Relaxed structures from a DFT study of these cases:
- the reaction O-H* + HfCl4 → O-HfCl3* + HCl at a full inhibitor layer of bis(dimethylamino)dimethylsilane (bound by SiMe2(NMe2)2 + H* → SiC4H12N* + C2H7N; 1.8 per nm²), less one molecule per cell, on amorphous Al2O3 with 7.2 OH per nm²
- HfCl4 adsorbed on a full inhibitor layer of bis(dimethylamino)dimethylsilane (bound by SiMe2(NMe2)2 + H* → SiC4H12N* + C2H7N; 1.8 per nm²), less one molecule per cell, on amorphous Al2O3 with 7.2 OH per nm²
- the reaction O-[C4H12NSi]* + HfCl4 → O-HfCl3* + [C4H12NSi]Cl at a full inhibitor layer of bis(dimethylamino)dimethylsilane (bound by SiMe2(NMe2)2 + H* → SiC4H12N* + C2H7N; 1.8 per nm²), less one molecule per cell, on amorphous Al2O3 with 7.2 OH per nm²
- the reaction O-[C4H12NSi]* + HfCl4 → O-HfCl3* + [C4H12NSi]Cl at a full inhibitor layer of bis(dimethylamino)dimethylsilane (bound by SiMe2(NMe2)2 + H* → SiC4H12N* + C2H7N; 1.8 per nm²) on amorphous Al2O3 with 7.2 OH per nm²
- the reaction O-H* + HfCl4 → O-HfCl3* + HCl at a full inhibitor layer of bis(dimethylamino)dimethylsilane (bound by SiMe2(NMe2)2 + H* → SiC4H12N* + C2H7N; 1.8 per nm²) on amorphous Al2O3 with 7.2 OH per nm²
- HfCl4 adsorbed on a full inhibitor layer of bis(dimethylamino)dimethylsilane (bound by SiMe2(NMe2)2 + H* → SiC4H12N* + C2H7N; 1.8 per nm²) on amorphous Al2O3 with 7.2 OH per nm²

They can include metastable forms and reference structures, such as a clean host or a free molecule. Learned potentials proposed many of the starting structures, and made any amorphous part.

A slab (Al36C4H25NO61Si), relaxed in r2SCAN+rVV10 with the first 52 atoms held:
128
Lattice="10.3634 0 0 -0.0736 10.699 0 0 0 27.5" pbc="T T F"
H 0.559 4.656 6
H 9.607 0.713 6.199
H 5.632 10.403 6.731
O 0.467 5.129 6.829
O 9.748 10.666 6.761
H 9.216 6.821 7.071
O 5.081 10.394 7.52
H 5.85 3.325 7.611
H 1.074 0.032 7.696
O 8.667 6.339 7.703
O 9.895 2.857 7.856
O 7.309 9.059 7.923
O 7.394 1.112 8.008
O 5.21 2.731 8.013
O 2.407 3.369 8.13
Al 9.449 4.684 8.081
Al 1.776 5.05 8.104
O 2.843 6.349 8.106
Al 8.641 10.293 8.097
O 1.708 0.529 8.281
Al 1.059 2.227 8.485
Al 5.694 1.061 8.626
O 7.882 4.029 8.639
O 9.609 8.793 8.656
Al 8.473 2.212 8.85
Al 5.698 9.097 8.78
Al 8.071 7.672 8.858
O 3.776 9.044 9.201
Al 3.864 3.176 9.336
O 0.419 4.942 9.326
O 9.387 0.712 9.424
Al 3.141 7.388 9.432
O 4.031 1.361 9.509
O 6.329 7.542 9.528
Al 2.936 10.63 9.5
O 5.972 10.427 9.972
Al 6.879 4.149 10.114
O 0.801 2.328 10.245
O 5.134 4.168 10.174
Al 10.305 8.272 10.16
O 1.593 7.613 10.329
O 9.011 7.104 10.36
O 7.605 2.534 10.503
O 2.728 4.054 10.619
Al 0.226 0.58 10.739
O 4.096 6.629 10.674
Al 0.954 4.024 10.781
O 1.936 10.629 10.955
O 7.274 5.504 11.122
Al 5.875 6.843 11.183
O 9.971 9.604 11.252
Al 4.009 4.947 11.604
Al 5.881 10.12 11.642
Al 8.892 5.934 11.7
O 10.054 4.546 11.951
Al 8.01 1.816 12.089
Al 1.99 7.265 12.083
O 9.74 1.327 12.214
O 6.366 8.452 12.197
O 4.385 10.534 12.505
O 6.882 0.552 12.579
O 2.475 5.645 12.567
O 5.236 5.969 12.619
O 0.27 7.416 12.659
Al 2.55 10.395 12.687
O 4.511 3.566 12.77
Al 10.1 9.118 12.893
O 2.724 8.535 13.069
O 7.625 3.12 13.18
O 2.31 1.423 13.332
O 8.612 5.922 13.508
O 0.875 10.227 13.531
Al 0.398 1.207 13.712
Al 3.493 2.587 13.835
Al 6.008 3.337 13.784
Al 9.675 4.363 13.807
Al 7.064 8.515 13.879
O 8.814 8.605 13.939
Al 5.356 0.236 14.042
O 0.307 2.92 14.331
Al 2.268 5.354 14.313
Al 5.127 6.149 14.323
O 5.071 1.911 14.502
O 0.548 5.516 14.536
Al 9.956 7.042 14.457
H 1.25 3.252 14.653
O 2.625 3.738 14.803
O 6.489 7.149 14.805
O 6.632 10.005 14.799
O 9.419 0.925 14.948
O 6.041 4.719 14.918
O 3.487 6.574 14.863
Al 2.829 8.331 14.941
O 3.91 9.957 14.916
Al 7.64 5.626 15.089
O 0.961 8.065 15.193
O 8.655 4.133 15.339
Al 8.063 10.648 15.674
Al 9.187 2.52 15.876
O 8.848 6.736 15.94
H 3.93 10.033 15.884
H 0.74 8.38 16.095
H 8.54 7.59 16.317
O 7.646 1.553 16.407
O 3.043 8.524 16.706
O 8.503 9.373 16.754
H 7.067 1.751 17.142
H 9.396 9.342 17.125
H 1.049 5.962 17.201
O 10.175 2.549 17.282
H 0.336 3.326 17.475
H 2.745 5.57 17.527
H 1.657 10.669 17.587
C 1.88 6.131 17.892
Si 2.317 7.944 18.022
N 0.783 8.834 18.159
H 0.111 0.129 18.253
C 0.979 10.281 18.349
H 1.603 5.709 18.861
H 10.002 7.259 18.968
C 10.234 8.303 19.18
H 9.295 8.862 19.178
H 1.394 10.517 19.339
H 4.305 7.654 19.443
C 3.391 8.25 19.514
H 3.691 9.298 19.581
H 0.294 8.372 20.193
H 2.893 7.98 20.448

A slab (Al36C4H25NO61Si), relaxed in r2SCAN+rVV10 with the first 52 atoms held:
128
Lattice="10.3634 0 0 -0.0736 10.699 0 0 0 27.5" pbc="T T F"
H 0.559 4.656 6
H 9.607 0.713 6.199
H 5.632 10.403 6.731
O 0.467 5.129 6.829
O 9.748 10.666 6.761
H 9.216 6.821 7.071
O 5.081 10.394 7.52
H 5.85 3.325 7.611
H 1.074 0.032 7.696
O 8.667 6.339 7.703
O 9.895 2.857 7.856
O 7.309 9.059 7.923
O 7.394 1.112 8.008
O 5.21 2.731 8.013
O 2.407 3.369 8.13
Al 9.449 4.684 8.081
Al 1.776 5.05 8.104
O 2.843 6.349 8.106
Al 8.641 10.293 8.097
O 1.708 0.529 8.281
Al 1.059 2.227 8.485
Al 5.694 1.061 8.626
O 7.882 4.029 8.639
O 9.609 8.793 8.656
Al 8.473 2.212 8.85
Al 5.698 9.097 8.78
Al 8.071 7.672 8.858
O 3.776 9.044 9.201
Al 3.864 3.176 9.336
O 0.419 4.942 9.326
O 9.387 0.712 9.424
Al 3.141 7.388 9.432
O 4.031 1.361 9.509
O 6.329 7.542 9.528
Al 2.936 10.63 9.5
O 5.972 10.427 9.972
Al 6.879 4.149 10.114
O 0.801 2.328 10.245
O 5.134 4.168 10.174
Al 10.305 8.272 10.16
O 1.593 7.613 10.329
O 9.011 7.104 10.36
O 7.605 2.534 10.503
O 2.728 4.054 10.619
Al 0.226 0.58 10.739
O 4.096 6.629 10.674
Al 0.954 4.024 10.781
O 1.936 10.629 10.955
O 7.274 5.504 11.122
Al 5.875 6.843 11.183
O 9.971 9.604 11.252
Al 4.009 4.947 11.604
Al 5.898 10.126 11.643
Al 8.891 5.934 11.697
O 10.051 4.545 11.951
Al 8.023 1.814 12.084
Al 1.986 7.268 12.086
O 9.752 1.329 12.217
O 6.366 8.443 12.186
O 4.392 10.534 12.491
O 6.923 0.537 12.568
O 2.472 5.647 12.571
O 5.237 5.964 12.619
O 0.259 7.424 12.665
Al 2.554 10.384 12.699
O 4.515 3.56 12.767
Al 10.084 9.127 12.897
O 2.73 8.53 13.067
O 7.636 3.115 13.185
O 2.304 1.424 13.33
O 8.606 5.929 13.506
O 0.876 10.217 13.538
Al 0.404 1.198 13.716
Al 3.484 2.592 13.826
Al 6.011 3.32 13.78
Al 9.665 4.358 13.803
Al 7.051 8.499 13.862
O 8.8 8.628 13.96
Al 5.285 0.203 14.064
O 0.293 2.911 14.344
Al 2.263 5.365 14.319
Al 5.121 6.135 14.322
Al 9.953 7.034 14.449
O 5.056 1.898 14.502
O 0.538 5.503 14.532
H 1.229 3.252 14.662
O 2.623 3.743 14.801
O 6.483 7.14 14.805
O 6.581 9.977 14.779
O 6.04 4.706 14.916
O 3.494 6.579 14.869
O 3.815 9.991 14.913
O 9.421 0.905 14.95
Al 2.831 8.345 14.957
Al 7.635 5.628 15.087
O 0.969 8.028 15.173
O 8.649 4.142 15.339
Al 8.018 10.653 15.621
Al 9.151 2.513 15.848
O 8.848 6.743 15.938
H 3.776 10.368 15.866
H 0.92 8.097 16.137
O 7.578 1.572 16.295
H 8.554 7.59 16.33
H 2.478 1.768 16.663
O 2.843 8.415 16.747
H 1.642 0.214 16.802
H 6.829 1.83 16.833
O 8.405 9.429 16.792
C 2.37 0.872 17.284
O 10.096 2.508 17.286
N 3.661 0.189 17.428
H 4.771 1.968 17.36
H 5.904 8.792 17.519
H 0.135 3.33 17.566
H 8.941 9.667 17.55
C 4.655 1.085 18.003
Si 3.494 9.201 17.984
H 5.614 0.572 18.097
H 1.949 1.192 18.244
C 5.223 8.627 18.359
H 5.192 7.55 18.546
H 4.367 1.446 19.001
H 5.656 9.098 19.244
H 1.386 9.413 19.274
C 2.403 9.076 19.489
H 2.341 8.041 19.835
H 2.784 9.679 20.317

A slab (Al36C4H25NO61Si), relaxed in r2SCAN+rVV10 with the first 52 atoms held:
128
Lattice="10.3634 0 0 -0.0736 10.699 0 0 0 27.5" pbc="T T F"
H 0.559 4.656 6
H 9.607 0.713 6.199
H 5.632 10.403 6.731
O 0.467 5.129 6.829
O 9.748 10.666 6.761
H 9.216 6.821 7.071
O 5.081 10.394 7.52
H 5.85 3.325 7.611
H 1.074 0.032 7.696
O 8.667 6.339 7.703
O 9.895 2.857 7.856
O 7.309 9.059 7.923
O 7.394 1.112 8.008
O 5.21 2.731 8.013
O 2.407 3.369 8.13
Al 9.449 4.684 8.081
Al 1.776 5.05 8.104
O 2.843 6.349 8.106
Al 8.641 10.293 8.097
O 1.708 0.529 8.281
Al 1.059 2.227 8.485
Al 5.694 1.061 8.626
O 7.882 4.029 8.639
O 9.609 8.793 8.656
Al 8.473 2.212 8.85
Al 5.698 9.097 8.78
Al 8.071 7.672 8.858
O 3.776 9.044 9.201
Al 3.864 3.176 9.336
O 0.419 4.942 9.326
O 9.387 0.712 9.424
Al 3.141 7.388 9.432
O 4.031 1.361 9.509
O 6.329 7.542 9.528
Al 2.936 10.63 9.5
O 5.972 10.427 9.972
Al 6.879 4.149 10.114
O 0.801 2.328 10.245
O 5.134 4.168 10.174
Al 10.305 8.272 10.16
O 1.593 7.613 10.329
O 9.011 7.104 10.36
O 7.605 2.534 10.503
O 2.728 4.054 10.619
Al 0.226 0.58 10.739
O 4.096 6.629 10.674
Al 0.954 4.024 10.781
O 1.936 10.629 10.955
O 7.274 5.504 11.122
Al 5.875 6.843 11.183
O 9.971 9.604 11.252
Al 4.009 4.947 11.604
Al 5.886 10.124 11.641
Al 8.893 5.928 11.702
O 10.067 4.553 11.958
Al 8.008 1.814 12.09
Al 1.989 7.279 12.082
O 9.731 1.313 12.206
O 6.363 8.447 12.189
O 4.382 10.544 12.489
O 6.892 0.543 12.581
O 2.474 5.652 12.567
O 5.238 5.967 12.618
O 0.275 7.437 12.67
Al 2.548 10.389 12.695
O 4.493 3.596 12.807
Al 10.091 9.142 12.901
O 2.744 8.529 13.07
O 7.605 3.112 13.182
O 2.292 1.44 13.302
O 8.623 5.93 13.511
O 0.886 10.234 13.53
Al 0.376 1.221 13.72
Al 3.496 2.553 13.789
Al 6.01 3.328 13.811
Al 9.701 4.347 13.831
Al 7.062 8.508 13.864
O 8.81 8.619 13.954
Al 5.309 0.206 14.053
Al 2.257 5.413 14.301
Al 5.14 6.148 14.32
O 0.214 2.885 14.368
Al 9.951 7.048 14.448
O 5.038 1.899 14.502
O 0.554 5.52 14.553
H 1.609 3.349 14.823
O 2.573 3.723 14.796
O 6.497 7.146 14.804
O 6.587 9.975 14.786
O 6.034 4.717 14.933
O 3.505 6.565 14.872
O 3.828 9.999 14.912
O 9.434 0.829 14.96
Al 2.843 8.359 14.955
Al 7.65 5.631 15.096
O 0.983 8.038 15.173
O 8.648 4.164 15.357
Al 8.004 10.667 15.655
Al 9.23 2.511 15.768
O 8.856 6.764 15.943
H 3.805 10.362 15.871
H 0.938 8.086 16.138
O 7.576 1.619 16.223
H 8.55 7.608 16.332
H 2.533 1.761 16.692
O 2.873 8.398 16.741
H 1.677 0.219 16.819
O 8.343 9.443 16.843
H 6.921 1.895 16.863
C 2.415 0.862 17.306
O 10.107 2.457 17.261
N 3.699 0.165 17.441
H 4.819 1.936 17.394
H 5.931 8.754 17.574
H 8.938 9.665 17.561
H 10.324 3.288 17.682
C 4.704 1.043 18.022
Si 3.512 9.176 17.99
H 5.663 0.525 18.091
H 1.999 1.182 18.267
C 5.227 8.583 18.393
H 5.183 7.503 18.566
H 4.43 1.387 19.03
H 1.382 9.396 19.24
H 5.642 9.039 19.295
C 2.393 9.057 19.476
H 2.323 8.025 19.826
H 2.759 9.664 20.309

A slab (Al36C4Cl4H25HfNO61Si), relaxed in r2SCAN+rVV10 with the first 52 atoms held:
133
Lattice="10.3634 0 0 -0.0736 10.699 0 0 0 27.5" pbc="T T F"
H 0.559 4.656 6
H 9.607 0.713 6.199
H 5.632 10.403 6.731
O 0.467 5.129 6.829
O 9.748 10.666 6.761
H 9.216 6.821 7.071
O 5.081 10.394 7.52
H 5.85 3.325 7.611
H 1.074 0.032 7.696
O 8.667 6.339 7.703
O 9.895 2.857 7.856
O 7.309 9.059 7.923
O 7.394 1.112 8.008
O 5.21 2.731 8.013
O 2.407 3.369 8.13
Al 9.449 4.684 8.081
Al 1.776 5.05 8.104
O 2.843 6.349 8.106
Al 8.641 10.293 8.097
O 1.708 0.529 8.281
Al 1.059 2.227 8.485
Al 5.694 1.061 8.626
O 7.882 4.029 8.639
O 9.609 8.793 8.656
Al 8.473 2.212 8.85
Al 5.698 9.097 8.78
Al 8.071 7.672 8.858
O 3.776 9.044 9.201
Al 3.864 3.176 9.336
O 0.419 4.942 9.326
O 9.387 0.712 9.424
Al 3.141 7.388 9.432
O 4.031 1.361 9.509
O 6.329 7.542 9.528
Al 2.936 10.63 9.5
O 5.972 10.427 9.972
Al 6.879 4.149 10.114
O 0.801 2.328 10.245
O 5.134 4.168 10.174
Al 10.305 8.272 10.16
O 1.593 7.613 10.329
O 9.011 7.104 10.36
O 7.605 2.534 10.503
O 2.728 4.054 10.619
Al 0.226 0.58 10.739
O 4.096 6.629 10.674
Al 0.954 4.024 10.781
O 1.936 10.629 10.955
O 7.274 5.504 11.122
Al 5.875 6.843 11.183
O 9.971 9.604 11.252
Al 4.009 4.947 11.604
Al 5.903 10.13 11.643
Al 8.889 5.956 11.721
O 10.027 4.538 11.924
Al 8.042 1.811 12.082
Al 1.98 7.25 12.079
O 9.745 1.299 12.203
O 6.378 8.449 12.194
O 4.392 10.54 12.48
O 6.895 0.58 12.563
O 2.473 5.634 12.591
O 5.23 5.974 12.61
O 0.241 7.383 12.638
Al 2.559 10.365 12.692
O 4.532 3.56 12.756
Al 10.094 9.097 12.903
O 2.738 8.512 13.049
O 2.291 1.427 13.311
O 7.734 3.089 13.276
O 8.567 5.889 13.536
O 0.894 10.199 13.518
Al 0.396 1.182 13.705
Al 3.523 2.537 13.753
Al 6.045 3.313 13.768
Al 9.607 4.305 13.75
Al 7.066 8.485 13.873
O 8.816 8.571 13.976
Al 5.306 0.192 14.058
O 0.113 2.841 14.334
Al 2.233 5.422 14.348
Al 5.134 6.142 14.311
O 5.071 1.897 14.476
O 0.508 5.424 14.488
Al 9.919 6.98 14.457
O 2.597 3.707 14.761
O 6.036 4.696 14.847
O 6.478 7.154 14.837
O 6.602 9.971 14.762
H 1.669 3.341 14.851
O 3.51 6.572 14.865
Al 2.835 8.356 14.946
O 3.814 10.016 14.882
O 9.468 0.741 14.974
O 0.991 7.952 15.123
Al 7.553 5.681 15.268
O 8.686 4.176 15.479
Al 9.17 2.412 15.623
Al 8.029 10.574 15.693
H 3.761 10.4 15.843
O 9.004 6.604 15.998
H 0.937 8.019 16.091
O 7.629 1.574 16.234
H 2.479 1.832 16.679
O 2.826 8.483 16.708
H 1.631 0.272 16.836
H 6.947 1.909 16.82
H 8.407 8.574 16.87
O 8.416 9.531 16.974
O 10.012 2.967 17.114
C 2.382 0.926 17.289
H 4.801 2.008 17.319
Hf 9.555 5.063 17.275
N 3.669 0.233 17.377
Cl 1.522 5.593 17.419
H 5.882 8.788 17.431
Cl 7.033 5.284 17.627
C 4.688 1.113 17.944
H 10.253 2.513 17.925
H 5.641 0.584 18.004
Si 3.496 9.237 17.958
H 2.017 1.24 18.278
C 5.22 8.647 18.291
H 5.183 7.572 18.488
H 4.43 1.454 18.955
Cl 9.414 7.555 19.085
H 5.694 9.117 19.155
H 1.412 9.502 19.28
C 2.426 9.145 19.471
Cl 9.526 4.36 19.654
H 9.528 6.497 19.845
H 2.341 8.109 19.808
H 2.846 9.729 20.294

A slab (Al36C4Cl3H24HfNO61Si), relaxed in r2SCAN+rVV10 with the first 52 atoms held:
131
Lattice="10.3634 0 0 -0.0736 10.699 0 0 0 27.5" pbc="T T F"
H 0.559 4.656 6
H 9.607 0.713 6.199
H 5.632 10.403 6.731
O 0.467 5.129 6.829
O 9.748 10.666 6.761
H 9.216 6.821 7.071
O 5.081 10.394 7.52
H 5.85 3.325 7.611
H 1.074 0.032 7.696
O 8.667 6.339 7.703
O 9.895 2.857 7.856
O 7.309 9.059 7.923
O 7.394 1.112 8.008
O 5.21 2.731 8.013
O 2.407 3.369 8.13
Al 9.449 4.684 8.081
Al 1.776 5.05 8.104
O 2.843 6.349 8.106
Al 8.641 10.293 8.097
O 1.708 0.529 8.281
Al 1.059 2.227 8.485
Al 5.694 1.061 8.626
O 7.882 4.029 8.639
O 9.609 8.793 8.656
Al 8.473 2.212 8.85
Al 5.698 9.097 8.78
Al 8.071 7.672 8.858
O 3.776 9.044 9.201
Al 3.864 3.176 9.336
O 0.419 4.942 9.326
O 9.387 0.712 9.424
Al 3.141 7.388 9.432
O 4.031 1.361 9.509
O 6.329 7.542 9.528
Al 2.936 10.63 9.5
O 5.972 10.427 9.972
Al 6.879 4.149 10.114
O 0.801 2.328 10.245
O 5.134 4.168 10.174
Al 10.305 8.272 10.16
O 1.593 7.613 10.329
O 9.011 7.104 10.36
O 7.605 2.534 10.503
O 2.728 4.054 10.619
Al 0.226 0.58 10.739
O 4.096 6.629 10.674
Al 0.954 4.024 10.781
O 1.936 10.629 10.955
O 7.274 5.504 11.122
Al 5.875 6.843 11.183
O 9.971 9.604 11.252
Al 4.009 4.947 11.604
Al 5.905 10.128 11.643
Al 8.888 5.953 11.719
O 10.024 4.532 11.922
Al 8.044 1.808 12.079
Al 1.988 7.244 12.077
O 9.748 1.295 12.212
O 6.381 8.449 12.201
O 4.397 10.543 12.48
O 6.896 0.579 12.566
O 2.472 5.633 12.61
O 5.234 5.973 12.606
O 0.245 7.381 12.626
O 4.548 3.551 12.737
Al 2.563 10.367 12.687
Al 10.103 9.098 12.9
O 2.743 8.518 13.034
O 2.296 1.421 13.307
O 7.744 3.095 13.263
O 8.568 5.895 13.532
O 0.897 10.199 13.524
Al 0.397 1.178 13.718
Al 3.535 2.532 13.733
Al 9.585 4.287 13.743
Al 6.053 3.313 13.76
Al 7.076 8.482 13.882
O 8.826 8.572 13.973
Al 5.325 0.195 14.053
Al 5.147 6.143 14.305
O 0.121 2.835 14.353
Al 2.231 5.427 14.385
Al 9.917 6.979 14.418
O 5.079 1.897 14.469
O 0.491 5.411 14.498
O 2.602 3.697 14.727
H 1.671 3.328 14.806
O 6.034 4.692 14.84
O 6.493 7.148 14.85
O 6.618 9.973 14.77
O 3.529 6.588 14.851
Al 2.849 8.354 14.923
O 3.838 10.006 14.882
O 9.48 0.743 15.013
O 1.001 7.936 15.084
Al 7.546 5.664 15.308
O 8.69 4.172 15.451
Al 9.173 2.421 15.651
Al 8.025 10.586 15.723
H 3.771 10.382 15.84
O 9.04 6.632 15.995
H 0.946 8.044 16.047
O 7.618 1.594 16.23
H 2.481 1.836 16.66
O 2.793 8.486 16.685
H 1.618 0.278 16.768
H 6.946 1.94 16.822
H 8.409 8.631 17.012
O 8.387 9.59 17.047
O 9.951 2.999 17.192
Hf 9.713 5.129 17.164
Cl 1.742 5.457 17.221
C 2.355 0.924 17.256
H 4.772 1.992 17.348
N 3.632 0.224 17.389
H 5.83 8.803 17.532
Cl 7.097 5.232 17.59
H 0.048 2.513 17.88
H 5.594 0.567 18.049
C 4.644 1.099 17.974
Si 3.423 9.228 17.962
H 1.954 1.225 18.236
C 5.133 8.633 18.357
H 5.094 7.552 18.524
H 4.37 1.445 18.98
H 1.252 9.411 19.143
H 5.563 9.084 19.253
C 2.268 9.11 19.411
Cl 9.71 5.534 19.491
H 2.213 8.074 19.755
H 2.594 9.722 20.256

A slab (Al36C4H25NO61Si), relaxed in r2SCAN+rVV10 with the first 52 atoms held:
128
Lattice="10.3634 0 0 -0.0736 10.699 0 0 0 27.5" pbc="T T F"
H 0.559 4.656 6
H 9.607 0.713 6.199
H 5.632 10.403 6.731
O 0.467 5.129 6.829
O 9.748 10.666 6.761
H 9.216 6.821 7.071
O 5.081 10.394 7.52
H 5.85 3.325 7.611
H 1.074 0.032 7.696
O 8.667 6.339 7.703
O 9.895 2.857 7.856
O 7.309 9.059 7.923
O 7.394 1.112 8.008
O 5.21 2.731 8.013
O 2.407 3.369 8.13
Al 9.449 4.684 8.081
Al 1.776 5.05 8.104
O 2.843 6.349 8.106
Al 8.641 10.293 8.097
O 1.708 0.529 8.281
Al 1.059 2.227 8.485
Al 5.694 1.061 8.626
O 7.882 4.029 8.639
O 9.609 8.793 8.656
Al 8.473 2.212 8.85
Al 5.698 9.097 8.78
Al 8.071 7.672 8.858
O 3.776 9.044 9.201
Al 3.864 3.176 9.336
O 0.419 4.942 9.326
O 9.387 0.712 9.424
Al 3.141 7.388 9.432
O 4.031 1.361 9.509
O 6.329 7.542 9.528
Al 2.936 10.63 9.5
O 5.972 10.427 9.972
Al 6.879 4.149 10.114
O 0.801 2.328 10.245
O 5.134 4.168 10.174
Al 10.305 8.272 10.16
O 1.593 7.613 10.329
O 9.011 7.104 10.36
O 7.605 2.534 10.503
O 2.728 4.054 10.619
Al 0.226 0.58 10.739
O 4.096 6.629 10.674
Al 0.954 4.024 10.781
O 1.936 10.629 10.955
O 7.274 5.504 11.122
Al 5.875 6.843 11.183
O 9.971 9.604 11.252
Al 4.009 4.947 11.604
Al 5.906 10.131 11.649
Al 8.889 5.932 11.695
O 10.05 4.542 11.953
Al 8.031 1.813 12.079
Al 1.983 7.267 12.086
O 9.763 1.338 12.212
O 6.36 8.439 12.186
O 6.967 0.518 12.546
O 4.396 10.525 12.512
O 2.464 5.643 12.563
O 5.235 5.961 12.617
O 0.257 7.428 12.668
Al 2.549 10.376 12.706
O 4.513 3.561 12.772
Al 10.071 9.129 12.895
O 2.73 8.52 13.077
O 7.635 3.105 13.192
O 2.293 1.421 13.323
O 8.604 5.925 13.505
O 0.87 10.209 13.541
Al 0.399 1.192 13.71
Al 3.474 2.59 13.817
Al 6.009 3.308 13.789
Al 9.662 4.355 13.803
Al 7.04 8.506 13.861
O 8.791 8.624 13.96
Al 5.225 0.187 14.108
Al 2.256 5.359 14.309
Al 5.122 6.13 14.32
O 0.284 2.9 14.364
Al 9.943 7.032 14.443
O 5.038 1.892 14.503
O 0.534 5.503 14.531
H 1.238 3.247 14.669
O 2.597 3.733 14.789
O 6.481 7.139 14.801
O 6.551 9.986 14.774
O 9.403 0.889 14.933
O 6.041 4.702 14.914
O 3.49 6.564 14.861
O 3.724 10.024 14.929
Al 2.828 8.323 14.967
Al 7.633 5.623 15.087
O 0.966 8.019 15.19
O 8.655 4.143 15.344
Al 7.989 10.664 15.629
Al 9.184 2.51 15.83
O 8.842 6.748 15.938
H 3.566 10.419 15.863
H 0.895 8.026 16.153
O 7.61 1.599 16.33
H 8.518 7.597 16.307
O 2.935 8.36 16.756
O 8.291 9.425 16.805
H 5.392 1.079 17.074
H 7.138 1.786 17.14
H 3.386 2.262 17.072
O 10.115 2.489 17.284
H 0.491 10.225 17.313
H 1.853 1.467 17.443
N 3.555 0.204 17.464
H 8.938 9.596 17.492
H 5.416 10.05 17.46
H 0.168 3.303 17.565
C 4.99 0.289 17.714
C 2.912 1.497 17.696
Si 2.717 9.388 17.968
C 0.903 9.763 18.216
H 0.366 8.83 18.421
H 3.004 1.819 18.744
H 5.221 0.535 18.761
H 0.717 10.448 19.046
H 4.541 8.495 19.382
C 3.49 8.748 19.534
H 2.98 7.84 19.865
H 3.43 9.478 20.346

A slab (Al36C4Cl4H25HfNO61Si), relaxed in r2SCAN+rVV10 with the first 52 atoms held:
133
Lattice="10.3634 0 0 -0.0736 10.699 0 0 0 27.5" pbc="T T F"
H 0.559 4.656 6
H 9.607 0.713 6.199
H 5.632 10.403 6.731
O 0.467 5.129 6.829
O 9.748 10.666 6.761
H 9.216 6.821 7.071
O 5.081 10.394 7.52
H 5.85 3.325 7.611
H 1.074 0.032 7.696
O 8.667 6.339 7.703
O 9.895 2.857 7.856
O 7.309 9.059 7.923
O 7.394 1.112 8.008
O 5.21 2.731 8.013
O 2.407 3.369 8.13
Al 9.449 4.684 8.081
Al 1.776 5.05 8.104
O 2.843 6.349 8.106
Al 8.641 10.293 8.097
O 1.708 0.529 8.281
Al 1.059 2.227 8.485
Al 5.694 1.061 8.626
O 7.882 4.029 8.639
O 9.609 8.793 8.656
Al 8.473 2.212 8.85
Al 5.698 9.097 8.78
Al 8.071 7.672 8.858
O 3.776 9.044 9.201
Al 3.864 3.176 9.336
O 0.419 4.942 9.326
O 9.387 0.712 9.424
Al 3.141 7.388 9.432
O 4.031 1.361 9.509
O 6.329 7.542 9.528
Al 2.936 10.63 9.5
O 5.972 10.427 9.972
Al 6.879 4.149 10.114
O 0.801 2.328 10.245
O 5.134 4.168 10.174
Al 10.305 8.272 10.16
O 1.593 7.613 10.329
O 9.011 7.104 10.36
O 7.605 2.534 10.503
O 2.728 4.054 10.619
Al 0.226 0.58 10.739
O 4.096 6.629 10.674
Al 0.954 4.024 10.781
O 1.936 10.629 10.955
O 7.274 5.504 11.122
Al 5.875 6.843 11.183
O 9.971 9.604 11.252
Al 4.009 4.947 11.604
Al 5.889 10.115 11.638
Al 8.891 5.929 11.704
O 10.061 4.555 11.951
Al 8.016 1.818 12.089
Al 1.992 7.263 12.086
O 9.74 1.322 12.209
O 6.382 8.448 12.184
O 4.392 10.522 12.503
O 6.879 0.556 12.577
O 2.494 5.656 12.593
O 5.231 5.974 12.62
O 4.527 3.56 12.746
O 0.279 7.428 12.671
Al 2.555 10.41 12.686
Al 10.106 9.129 12.898
O 2.732 8.541 13.067
O 7.631 3.125 13.17
O 2.323 1.43 13.32
O 8.624 5.925 13.515
O 0.881 10.239 13.538
Al 0.391 1.221 13.717
Al 3.504 2.596 13.817
Al 6.016 3.342 13.769
Al 9.688 4.364 13.823
Al 7.078 8.509 13.865
Al 5.377 0.246 14.021
O 8.827 8.631 13.963
O 0.341 2.936 14.287
Al 2.282 5.357 14.344
Al 5.139 6.149 14.323
O 5.079 1.914 14.486
O 0.562 5.525 14.542
Al 9.965 7.042 14.466
H 1.255 3.253 14.638
O 2.683 3.751 14.81
O 6.505 7.146 14.778
O 6.622 9.987 14.78
O 9.398 0.952 14.929
O 6.045 4.717 14.908
O 3.506 6.6 14.901
Al 2.834 8.361 14.918
O 3.876 9.986 14.917
Al 7.643 5.631 15.107
O 0.984 8.083 15.196
O 8.645 4.121 15.339
Al 8.065 10.635 15.656
Al 9.064 2.491 15.927
O 8.865 6.736 15.936
H 3.867 10.184 15.864
H 0.712 8.498 16.025
H 8.595 7.592 16.338
O 7.581 1.485 16.408
O 3.033 8.494 16.738
O 8.639 9.367 16.708
H 4.154 1.672 16.807
H 6.854 1.616 17.092
H 5.383 3.685 17.193
O 10.068 2.539 17.32
H 0.222 3.325 17.502
H 8.445 9.475 17.643
C 4.343 1.371 17.841
H 4.332 0.281 17.915
Cl 2.067 5.423 17.874
Cl 5.736 6.665 17.903
Hf 3.471 7.289 18.071
C 5.66 3.363 18.201
N 5.649 1.893 18.263
H 6.659 3.743 18.417
H 3.522 1.762 18.456
H 4.95 3.816 18.905
H 8.616 2.001 19.191
Cl 6.537 9.879 19.211
Si 6.331 1.187 19.713
C 7.972 1.948 20.075
Cl 3.076 8.35 20.112
H 7.855 2.96 20.472
H 8.485 1.355 20.834
H 4.224 0.673 20.888
C 5.147 1.198 21.138
H 4.896 2.223 21.423
H 5.586 0.704 22.006
